Relaxed structures from a DFT study of these cases:
- an O vacancy with 2 La in place of 2 Hf beside it near the interface of monoclinic HfO2(001) on amorphous SiO2
- an O vacancy near the interface of monoclinic HfO2(001) on amorphous SiO2

They can include metastable forms and reference structures, such as a clean host or a free molecule. Learned potentials proposed many of the starting structures, and made any amorphous part.

A periodic cell (Hf48La2O177Si39, charge -4), relaxed in r2SCAN:
266
Lattice="11.4649 0 0 0.1224 11.5557 0 0 0 26.6217" pbc="T T T"
O 10.595 1.752 0.118
O 0.514 4.123 0.106
O 2.884 8.639 0.072
O 7.938 8.806 0.099
O 3.493 11.299 0.094
O 1.205 6.726 0.191
O 6.103 4.197 0.269
O 2.724 2.26 0.395
O 7.437 0.25 0.546
O 9.588 5.294 0.535
O 0.577 9.293 0.495
Hf 5.689 11.398 0.723
O 5.424 7.03 0.777
Hf 3.507 6.772 0.999
Hf 9.996 8.999 0.997
Hf 7.71 4.469 1.235
Hf 9.153 0.753 1.371
Hf 0.835 2.207 1.442
Hf 4.701 3.171 1.368
Hf 0.108 5.572 1.6
Hf 2.418 10.069 1.573
O 8.207 2.647 1.74
O 3.617 4.883 1.745
Hf 6.822 7.961 1.703
O 1.2 0.25 1.751
O 5.907 9.727 1.907
O 10.657 7.372 2.018
O 5.441 1.428 2.32
O 10.12 10.634 2.37
O 7.723 6.132 2.464
O 0.913 3.917 2.58
O 3.336 8.341 2.556
O 10.51 1.722 2.66
O 8.615 8.625 2.736
O 6.251 3.989 2.799
O 1.733 6.309 2.81
O 3.887 10.931 2.767
O 3.427 2.787 3.123
O 8.079 0.493 3.223
O 10.306 5.109 3.218
O 1.262 9.709 3.256
O 5.886 7.555 3.505
Hf 0.265 0.13 3.618
Hf 7.18 2.267 3.65
Hf 2.611 4.61 3.715
Hf 9.533 6.937 3.732
Hf 4.866 9.34 3.778
Hf 3.96 1.037 4.007
Hf 10.958 3.243 4.1
Hf 1.795 7.957 4.14
Hf 8.708 10.297 4.094
Hf 6.325 5.652 4.177
O 8.879 2.978 4.482
O 4.337 5.331 4.499
O 6.689 9.982 4.478
O 2.038 0.551 4.566
O 11.264 7.5 4.621
O 5.865 1.292 4.986
O 10.564 10.578 5.05
O 1.386 3.611 5.124
O 8.225 5.929 5.096
O 3.662 8.24 5.16
O 6.636 3.761 5.339
O 11.215 1.476 5.365
O 9.005 8.38 5.396
O 4.423 10.699 5.377
O 2.094 6.065 5.458
O 3.606 2.122 5.763
O 10.546 4.402 5.894
O 1.384 9.015 5.922
O 8.294 11.348 5.881
O 5.967 6.577 6.049
Hf 1.661 1.686 6.308
Hf 8.547 4.016 6.285
Hf 6.311 10.967 6.305
Hf 3.946 6.288 6.427
Hf 10.899 8.602 6.384
Hf 9.939 0.391 6.701
Hf 5.329 2.688 6.656
Hf 0.811 4.993 6.802
Hf 7.719 7.347 6.769
Hf 3.134 9.634 6.782
O 9.051 2.246 7.144
O 6.788 9.153 7.105
O 4.407 4.467 7.17
O 2.272 11.467 7.222
O 11.471 6.887 7.379
O 6.276 1.06 7.618
O 1.623 3.287 7.706
O 8.611 5.653 7.708
O 4.001 7.919 7.749
O 10.911 10.258 7.665
O 7.031 3.617 7.918
O 0.115 1.206 7.961
O 4.817 10.512 7.97
O 2.486 5.8 8.138
O 9.398 8.161 8.054
O 4.101 2.211 8.288
O 8.793 0.053 8.477
O 11.058 4.625 8.53
O 1.975 9.216 8.515
O 6.701 7.056 8.622
Hf 7.856 1.875 8.871
Hf 5.716 8.845 8.933
Hf 1.132 11.085 8.968
Hf 3.469 3.995 9.066
Hf 10.247 6.443 9.073
Hf 0.066 2.831 9.333
Hf 7.138 5.2 9.318
Hf 9.373 9.847 9.344
Hf 4.651 0.564 9.467
Hf 2.502 7.45 9.458
O 5.137 5.039 9.746
O 7.461 9.46 9.78
O 9.554 2.343 9.9
O 2.884 11.508 9.979
O 11.23 10.11 10.24
O 6.609 0.905 10.275
O 1.829 3.41 10.26
O 8.974 5.328 10.291
O 0.49 6.561 10.32
O 4.37 7.836 10.299
O 0.428 1 10.524
O 7.256 3.364 10.475
O 5.292 10.193 10.487
O 4.319 2.601 10.634
O 2.942 5.701 10.812
O 9.724 7.9 10.756
O 1.871 8.685 11.017
O 8.959 11.018 11.128
O 11.072 3.823 11.186
O 6.835 6.291 11.358
Hf 9.06 3.616 11.53
Hf 4.846 6.14 11.491
Hf 7.018 10.563 11.631
Hf 1.199 4.942 11.707
Hf 10.603 0.045 11.8
La 2.491 1.564 11.823
Hf 5.886 2.233 11.775
Hf 11.518 8.264 11.806
La 3.642 9.746 11.958
Hf 8.386 7.149 12.364
O 7.589 8.888 12.475
O 9.571 1.699 12.822
O 4.928 4.493 12.767
O 11.023 9.907 12.764
O 2.484 3.643 12.855
O 1.482 7 12.888
O 7.168 0.624 13.007
O 7.476 3.073 12.991
O 9.189 5.021 13.004
O 4.067 7.473 12.989
O 0.606 0.748 13.238
O 10.404 7.13 13.276
O 5.492 10.491 13.278
O 4.688 1.588 13.361
O 0.306 4.823 13.495
Si 8.159 1.749 13.629
Si 3.685 4.197 13.769
Si 2.768 6.989 13.846
Si 10.441 5.574 13.881
Si 5.064 0.236 14.182
O 3.111 5.548 14.435
O 7.985 6.923 14.377
O 1.554 10.092 14.358
Si 0.686 11.491 14.594
O 3.772 11.362 14.909
O 4.046 3.333 15.087
O 2.518 7.84 15.214
O 10.684 11.141 15.21
O 8.138 1.808 15.277
O 5.955 0.499 15.512
O 10.279 5.269 15.489
O 9.005 9.078 15.53
Si 1.67 9.105 15.652
O 1.396 0.681 15.802
Si 8.209 7.662 15.752
O 0.146 8.836 16.116
Si 10.308 9.82 16.08
Si 2.891 11.47 16.243
Si 6.868 1.559 16.283
Si 4.65 3.719 16.515
O 6.784 7.907 16.463
O 6.074 2.94 16.661
O 4.78 5.326 16.694
O 2.477 9.975 16.768
Si 10.21 5.797 17.001
O 9.023 6.886 16.967
O 0.15 6.491 17.422
O 3.509 0.672 17.453
O 3.551 3.277 17.63
O 10.022 10.29 17.587
O 7.256 0.886 17.717
O 4.577 7.856 17.683
Si 6.11 8.412 17.812
Si 4.2 6.28 17.87
O 6.417 9.986 17.876
O 2.621 6.139 18.095
O 9.987 4.676 18.202
Si 3.105 1.935 18.384
O 1.523 1.865 18.693
Si 1.156 6.429 18.674
Si 7.037 11.212 18.726
Si 10.005 10.691 19.13
O 4.97 5.746 19.193
O 6.643 7.784 19.228
O 10.773 0.466 19.334
O 1.163 7.814 19.491
O 8.433 10.884 19.511
O 3.949 1.881 19.744
Si 10.695 4.435 19.669
O 0.635 5.251 19.661
Si 0.4 1.547 19.821
O 5.863 11.479 19.801
O 11.02 2.899 20.021
Si 6.115 6.489 20.047
O 10.687 9.53 20.031
O 7.355 5.501 20.3
O 1.81 10.157 20.41
Si 0.685 8.977 20.483
Si 4.789 0.876 20.68
O 9.773 4.935 20.902
O 1.17 1.028 21.165
O 3.657 0.041 21.517
O 5.852 1.745 21.511
Si 8.303 5.07 21.541
O 5.415 6.847 21.471
Si 2.18 11.261 21.56
O 5.204 4.22 21.946
O 0.588 8.471 22.018
O 7.736 3.642 22.123
Si 6.236 3.043 22.383
Si 5 5.714 22.563
O 8.271 6.249 22.664
O 1.711 10.604 22.974
O 3.514 5.847 23.102
Si 0.741 9.33 23.399
O 6 5.823 23.822
O 6.055 2.513 23.897
O 10.752 9.811 23.873
Si 7.376 6.625 23.996
O 7.079 8.178 24.244
O 10.133 0.697 24.34
O 1.661 4.772 24.384
O 11.394 2.898 24.468
O 8.272 10.389 24.472
O 3.566 1.368 24.556
Si 3.19 5.192 24.578
O 1.333 8.414 24.578
O 4.086 3.864 24.839
O 10.634 5.382 24.751
Si 9.8 10.758 24.782
Si 4.786 2.417 24.899
Si 0.332 4.319 25.13
Si 11.194 1.51 25.246
O 8.126 6.017 25.282
Si 7.261 9.417 25.316
O 1.173 0.761 25.462
O 3.504 6.216 25.716
O 5.92 10.182 25.707
Si 9.671 6.176 25.78
Si 2.731 1.008 25.931
O 10.152 7.679 25.978
Si 1.384 8.211 26.195
O 5.228 1.85 26.353
O 9.977 10.71 26.385

A periodic cell (Hf48La2O177Si39, charge -4), relaxed in r2SCAN:
266
Lattice="11.4649 0 0 0.1224 11.5557 0 0 0 26.6217" pbc="T T T"
O 10.575 1.756 0.112
O 0.503 4.122 0.102
O 2.878 8.642 0.061
O 7.936 8.805 0.097
O 3.485 11.3 0.091
O 1.202 6.724 0.19
O 6.101 4.196 0.279
O 2.713 2.262 0.402
O 7.43 0.257 0.537
O 9.583 5.294 0.537
O 0.572 9.291 0.493
Hf 5.684 11.402 0.718
O 5.423 7.04 0.76
Hf 3.507 6.777 0.987
Hf 9.992 8.999 0.997
Hf 7.708 4.469 1.244
Hf 9.144 0.753 1.368
Hf 0.817 2.213 1.431
Hf 4.698 3.173 1.375
Hf 0.102 5.574 1.597
Hf 2.412 10.076 1.564
O 1.186 0.256 1.742
O 8.201 2.647 1.744
O 3.614 4.888 1.739
Hf 6.817 7.963 1.698
O 5.912 9.736 1.907
O 10.652 7.375 2.022
O 5.44 1.429 2.325
O 10.11 10.637 2.367
O 7.719 6.138 2.466
O 3.326 8.35 2.537
O 0.91 3.92 2.573
O 10.498 1.727 2.657
O 8.608 8.627 2.74
O 6.255 3.992 2.812
O 1.724 6.315 2.803
O 3.882 10.942 2.762
O 3.443 2.803 3.142
O 8.066 0.49 3.221
O 10.298 5.112 3.217
O 1.253 9.72 3.248
O 5.871 7.56 3.489
Hf 0.258 0.139 3.61
Hf 7.179 2.268 3.659
Hf 2.61 4.624 3.71
Hf 9.523 6.94 3.74
Hf 4.858 9.348 3.763
Hf 3.967 1.046 4.017
Hf 10.947 3.25 4.094
Hf 1.777 7.965 4.124
Hf 8.704 10.297 4.095
Hf 6.329 5.667 4.181
O 2.037 0.579 4.544
O 8.87 2.982 4.496
O 4.338 5.349 4.489
O 6.685 9.965 4.495
O 11.25 7.5 4.628
O 5.873 1.313 5.004
O 10.554 10.588 5.044
O 1.379 3.621 5.108
O 8.225 5.938 5.106
O 3.642 8.257 5.123
O 11.201 1.484 5.358
O 6.636 3.792 5.365
O 2.089 6.077 5.445
O 8.994 8.391 5.412
O 4.425 10.709 5.368
O 3.612 2.122 5.793
O 10.537 4.407 5.894
O 1.37 9.021 5.907
O 8.282 11.357 5.88
O 5.966 6.622 6.036
Hf 1.647 1.7 6.294
Hf 8.544 4.024 6.307
Hf 6.311 10.951 6.306
Hf 3.946 6.334 6.404
Hf 10.891 8.607 6.391
Hf 9.929 0.398 6.699
Hf 5.327 2.74 6.668
Hf 0.807 4.999 6.786
Hf 7.703 7.367 6.801
Hf 3.122 9.643 6.754
O 9.025 2.238 7.154
O 4.431 4.53 7.165
O 6.785 9.171 7.168
O 2.26 11.479 7.183
O 11.492 6.906 7.396
O 6.218 1.054 7.661
O 1.61 3.296 7.677
O 8.599 5.666 7.722
O 3.995 7.963 7.69
O 10.887 10.268 7.659
O 0.113 1.212 7.952
O 7.046 3.601 7.965
O 4.807 10.526 7.959
O 2.482 5.805 8.122
O 9.396 8.16 8.066
O 4.136 2.333 8.329
O 8.761 0.047 8.473
O 11.069 4.627 8.519
O 1.958 9.247 8.492
O 6.677 7.066 8.667
Hf 7.872 1.863 8.915
Hf 5.687 8.863 9.021
Hf 1.161 11.111 8.963
Hf 3.467 4.135 9.076
Hf 10.264 6.444 9.086
Hf 4.706 0.616 9.298
Hf 0.1 2.839 9.312
Hf 9.388 9.85 9.343
Hf 7.163 5.211 9.358
Hf 2.406 7.477 9.437
O 5.186 4.972 9.8
O 7.456 9.466 9.815
O 2.796 0.099 9.856
O 9.573 2.357 9.88
O 1.873 3.396 10.226
O 4.265 7.749 10.17
O 11.239 10.122 10.225
O 6.527 0.951 10.346
O 9.035 5.285 10.281
O 0.528 6.524 10.321
O 0.412 0.99 10.525
O 7.299 3.354 10.539
O 5.239 10.423 10.544
O 4.342 2.295 10.74
O 2.992 5.655 10.795
O 9.787 7.857 10.751
O 1.875 8.681 11.031
O 8.963 11.037 11.098
O 11.13 3.789 11.186
O 6.933 6.215 11.38
Hf 9.135 3.61 11.549
Hf 4.925 6.26 11.506
Hf 1.273 4.902 11.7
Hf 7.072 10.425 11.67
Hf 10.605 0.003 11.802
La 2.414 1.46 11.819
Hf 0.092 8.235 11.832
Hf 5.972 2.347 11.851
La 3.853 9.419 12.088
Hf 8.46 7.107 12.414
O 7.93 8.925 12.592
O 4.99 4.388 12.704
O 9.597 1.699 12.811
O 2.54 3.547 12.818
O 11.005 9.868 12.763
O 7.176 0.69 12.937
O 1.537 6.906 12.875
O 9.282 5.003 13.012
O 4.648 1.303 13.146
O 7.537 3.125 13.088
O 4.075 7.252 13.168
O 0.589 0.668 13.262
O 10.479 7.098 13.331
O 5.652 10.38 13.32
O 0.379 4.76 13.508
Si 8.196 1.746 13.636
Si 3.754 4.09 13.718
Si 10.531 5.532 13.906
Si 2.726 6.796 13.944
Si 5.076 0.109 14.168
O 8.006 6.843 14.4
O 1.536 9.919 14.382
O 3.082 5.339 14.493
Si 0.71 11.35 14.58
O 4.247 3.186 14.978
O 3.854 11.138 14.951
O 10.703 11.057 15.218
O 8.192 1.734 15.287
O 2.403 7.627 15.306
O 5.94 0.552 15.458
O 10.349 5.225 15.512
O 8.972 9.033 15.563
Si 1.62 8.954 15.694
O 1.462 0.53 15.77
Si 8.219 7.595 15.77
Si 10.286 9.763 16.099
O 0.093 8.745 16.171
Si 6.908 1.514 16.28
Si 2.924 11.29 16.25
Si 4.694 3.61 16.463
O 6.787 7.813 16.473
O 6.139 2.895 16.706
O 4.757 5.218 16.672
O 2.472 9.812 16.785
Si 10.248 5.752 17.023
O 9.054 6.832 16.978
O 3.509 0.504 17.476
O 3.535 3.116 17.493
O 0.188 6.436 17.462
O 10.004 10.274 17.591
O 7.276 0.783 17.688
O 4.579 7.752 17.678
Si 6.104 8.332 17.811
Si 4.217 6.172 17.866
O 6.394 9.911 17.872
O 10.007 4.636 18.225
O 2.648 6.025 18.152
Si 3.104 1.818 18.332
O 1.522 1.771 18.664
Si 1.188 6.365 18.715
Si 7.037 11.132 18.717
Si 9.999 10.635 19.141
O 5.032 5.638 19.163
O 6.649 7.723 19.228
O 10.758 0.411 19.369
O 1.214 7.761 19.516
O 8.422 10.803 19.522
O 3.96 1.837 19.69
Si 10.708 4.388 19.694
O 0.644 5.208 19.712
Si 0.406 1.49 19.812
O 5.869 11.437 19.788
O 11.039 2.848 20.011
Si 6.133 6.42 20.038
O 10.702 9.459 20.008
O 7.383 5.455 20.314
O 1.816 10.124 20.407
Si 0.703 8.933 20.481
Si 4.795 0.847 20.65
O 9.788 4.87 20.935
O 1.185 0.997 21.159
O 5.404 6.796 21.441
O 3.666 0.018 21.499
O 5.851 1.725 21.482
Si 8.317 5.028 21.565
Si 2.192 11.231 21.553
O 5.198 4.187 21.948
O 0.59 8.448 22.022
O 7.733 3.608 22.146
Si 6.229 3.008 22.378
Si 4.995 5.684 22.554
O 8.279 6.219 22.675
O 1.724 10.581 22.97
O 3.509 5.828 23.092
Si 0.741 9.317 23.396
O 5.995 5.813 23.81
O 6.035 2.472 23.887
O 10.755 9.812 23.865
Si 7.372 6.612 23.996
O 7.076 8.166 24.242
O 10.122 0.694 24.334
O 1.656 4.763 24.383
O 11.38 2.898 24.463
O 8.271 10.377 24.465
O 3.546 1.368 24.559
Si 3.186 5.185 24.574
O 1.323 8.4 24.577
O 10.627 5.382 24.749
O 4.089 3.861 24.838
Si 9.797 10.752 24.777
Si 4.772 2.408 24.899
Si 0.322 4.318 25.126
Si 11.178 1.511 25.242
O 8.116 6.01 25.29
Si 7.258 9.409 25.312
O 1.158 0.764 25.467
O 3.498 6.216 25.705
O 5.918 10.177 25.706
Si 9.663 6.174 25.781
Si 2.716 1.01 25.936
O 10.146 7.676 25.979
Si 1.378 8.208 26.193
O 5.215 1.85 26.356
O 9.973 10.707 26.38

A periodic cell (Hf48La2O177Si39, charge -3, net moment 1 μB), relaxed in r2SCAN:
266
Lattice="11.4649 0 0 0.1224 11.5557 0 0 0 26.6217" pbc="T T T"
O 10.602 1.739 0.128
O 0.543 4.098 0.104
O 2.899 8.618 0.075
O 7.955 8.788 0.106
O 3.507 11.274 0.093
O 1.216 6.705 0.205
O 6.147 4.166 0.275
O 2.76 2.239 0.386
O 9.621 5.275 0.537
O 0.595 9.272 0.503
O 7.477 0.23 0.589
Hf 5.714 11.38 0.712
O 5.449 7.011 0.763
Hf 3.538 6.754 0.982
Hf 10.009 8.981 0.995
Hf 7.747 4.46 1.245
Hf 9.175 0.754 1.399
Hf 0.87 2.2 1.351
Hf 4.731 3.159 1.361
Hf 0.129 5.556 1.607
Hf 2.425 10.05 1.566
O 3.628 4.865 1.739
Hf 6.831 7.952 1.703
O 1.213 0.238 1.771
O 8.281 2.648 1.775
O 5.902 9.712 1.904
O 10.662 7.347 2.026
O 5.467 1.415 2.329
O 10.137 10.632 2.382
O 7.737 6.125 2.464
O 0.896 3.841 2.582
O 3.321 8.317 2.562
O 10.664 1.694 2.725
O 8.625 8.621 2.739
O 6.274 3.973 2.802
O 1.72 6.259 2.829
O 3.882 10.912 2.773
O 3.441 2.769 3.105
O 10.304 5.09 3.221
O 8.12 0.503 3.253
O 1.249 9.679 3.259
O 5.886 7.541 3.5
Hf 0.253 0.023 3.643
Hf 7.178 2.26 3.67
Hf 2.623 4.58 3.713
Hf 9.525 6.937 3.743
Hf 4.858 9.323 3.779
Hf 3.975 1.024 3.997
Hf 10.909 3.298 4.145
Hf 8.697 10.281 4.109
Hf 6.326 5.645 4.183
Hf 1.797 7.915 4.154
O 2 0.618 4.489
O 8.879 2.987 4.494
O 4.338 5.308 4.497
O 6.682 9.976 4.475
O 11.259 7.473 4.631
O 5.872 1.28 4.995
O 10.573 10.554 5.046
O 1.347 3.605 5.1
O 8.225 5.918 5.1
O 3.661 8.223 5.161
O 6.634 3.747 5.348
O 11.214 1.46 5.351
O 9.002 8.372 5.398
O 4.407 10.695 5.367
O 2.099 6.049 5.461
O 3.597 2.115 5.741
O 10.525 4.405 5.905
O 1.379 8.995 5.914
O 8.296 11.312 5.898
O 5.966 6.564 6.047
Hf 1.651 1.677 6.313
Hf 8.52 4.012 6.323
Hf 6.301 10.948 6.312
Hf 3.947 6.274 6.438
Hf 10.895 8.58 6.401
Hf 9.934 0.388 6.723
Hf 5.315 2.681 6.662
Hf 0.812 4.993 6.82
Hf 7.71 7.341 6.788
Hf 3.126 9.612 6.787
O 9.027 2.227 7.14
O 6.772 9.141 7.112
O 4.412 4.458 7.172
O 2.245 11.443 7.175
O 11.478 6.88 7.39
O 6.248 1.04 7.639
O 1.608 3.275 7.681
O 8.596 5.638 7.718
O 10.894 10.244 7.665
O 4 7.905 7.751
O 7.024 3.595 7.939
O 0.114 1.192 7.958
O 4.807 10.501 7.959
O 2.483 5.779 8.133
O 9.395 8.143 8.056
O 4.069 2.205 8.262
O 8.785 0.046 8.488
O 11.052 4.615 8.524
O 1.977 9.207 8.511
O 6.693 7.051 8.631
Hf 7.847 1.857 8.901
Hf 5.705 8.847 8.964
Hf 1.145 11.075 8.983
Hf 3.468 3.987 9.084
Hf 10.254 6.433 9.096
Hf 0.067 2.822 9.334
Hf 7.143 5.199 9.341
Hf 4.657 0.573 9.408
Hf 9.383 9.832 9.356
Hf 2.511 7.434 9.468
O 5.148 4.993 9.756
O 7.458 9.449 9.784
O 2.779 -0.001 9.916
O 9.546 2.367 9.869
O 1.825 3.417 10.234
O 11.239 10.091 10.242
O 6.562 0.921 10.317
O 8.983 5.325 10.303
O 0.497 6.53 10.321
O 4.392 7.798 10.291
O 0.4 0.986 10.521
O 7.262 3.36 10.505
O 5.284 10.238 10.511
O 4.314 2.521 10.632
O 9.741 7.888 10.75
O 2.957 5.677 10.798
O 1.873 8.642 11.003
O 8.965 11.01 11.122
O 11.082 3.8 11.188
O 6.84 6.265 11.358
Hf 9.081 3.596 11.549
Hf 4.852 6.118 11.499
Hf 7.04 10.523 11.643
Hf 1.215 4.918 11.713
Hf 10.615 0.007 11.826
Hf 5.894 2.299 11.814
Hf 11.529 8.239 11.817
La 2.415 1.497 11.856
La 3.627 9.669 12.048
Hf 8.407 7.109 12.373
O 7.627 8.858 12.469
O 4.942 4.406 12.726
O 9.544 1.721 12.774
O 10.988 9.861 12.778
O 2.491 3.614 12.853
O 1.512 6.951 12.885
O 7.159 0.662 12.955
O 7.46 3.104 13.036
O 9.207 4.998 13.009
O 4.092 7.379 13.021
O 5.546 10.471 13.248
O 0.5 0.776 13.296
O 4.622 1.458 13.261
O 10.425 7.095 13.272
O 0.319 4.787 13.499
Si 8.153 1.758 13.623
Si 3.704 4.14 13.76
Si 10.46 5.543 13.892
Si 2.779 6.92 13.872
Si 5.043 0.176 14.177
O 7.995 6.892 14.37
O 1.536 10.055 14.369
O 3.135 5.478 14.456
Si 0.697 11.469 14.619
O 4.145 3.265 15.045
O 3.842 11.197 14.978
O 2.516 7.793 15.217
O 8.173 1.779 15.267
O 10.713 11.107 15.276
O 5.957 0.545 15.458
O 10.289 5.239 15.494
O 8.988 9.061 15.513
Si 1.642 9.048 15.65
Si 8.215 7.636 15.748
O 1.47 0.654 15.783
O 0.118 8.743 16.081
Si 10.306 9.761 16.088
Si 6.898 1.543 16.273
Si 2.912 11.381 16.271
Si 4.684 3.67 16.501
O 6.786 7.859 16.455
O 6.122 2.925 16.678
O 4.779 5.277 16.69
O 2.42 9.91 16.793
Si 10.221 5.771 17.007
O 9.044 6.87 16.957
O 0.171 6.443 17.427
O 3.522 0.581 17.489
O 3.561 3.196 17.575
O 10.026 10.17 17.612
O 7.277 0.83 17.686
O 4.587 7.808 17.685
Si 6.119 8.369 17.807
Si 4.214 6.232 17.874
O 6.423 9.944 17.868
O 2.638 6.09 18.117
O 9.984 4.652 18.206
Si 3.118 1.879 18.372
O 1.535 1.827 18.681
Si 1.168 6.376 18.685
Si 7.05 11.171 18.712
Si 10.012 10.633 19.136
O 5 5.695 19.187
O 6.663 7.743 19.221
O 10.792 0.406 19.297
O 1.156 7.757 19.511
O 8.44 10.85 19.508
O 3.963 1.865 19.736
Si 10.703 4.386 19.663
O 0.65 5.187 19.66
Si 0.403 1.497 19.797
O 5.874 11.46 19.78
O 11.008 2.841 19.996
Si 6.139 6.448 20.04
O 10.69 9.494 20.07
O 7.381 5.465 20.303
O 1.823 10.101 20.414
Si 0.69 8.93 20.494
Si 4.798 0.849 20.664
O 9.798 4.888 20.91
O 1.167 0.979 21.148
O 3.664 0.011 21.499
O 5.859 1.705 21.514
Si 8.328 5.029 21.541
O 5.439 6.809 21.465
Si 2.19 11.223 21.546
O 5.226 4.183 21.953
O 0.603 8.431 22.035
O 7.757 3.602 22.124
Si 6.258 3.003 22.375
Si 5.026 5.68 22.557
O 8.296 6.205 22.672
O 1.728 10.58 22.974
O 3.54 5.809 23.102
Si 0.764 9.304 23.401
O 6.016 5.797 23.826
O 6.083 2.481 23.897
O 10.781 9.79 23.896
Si 7.397 6.591 23.994
O 10.141 0.676 24.349
O 7.101 8.146 24.251
O 1.694 4.72 24.382
O 11.38 2.888 24.472
O 8.296 10.362 24.48
O 3.593 1.342 24.552
Si 3.22 5.157 24.574
O 1.352 8.387 24.586
O 10.674 5.386 24.759
Si 9.822 10.732 24.792
Si 4.818 2.389 24.896
O 4.119 3.837 24.87
Si 0.353 4.304 25.122
Si 11.194 1.499 25.243
O 8.15 5.994 25.29
Si 7.285 9.386 25.312
O 1.183 0.77 25.491
O 3.509 6.192 25.713
O 5.953 10.169 25.712
Si 9.693 6.163 25.781
Si 2.76 0.982 25.919
O 10.168 7.667 25.99
Si 1.398 8.188 26.197
O 5.255 1.818 26.355
O 9.994 10.697 26.4
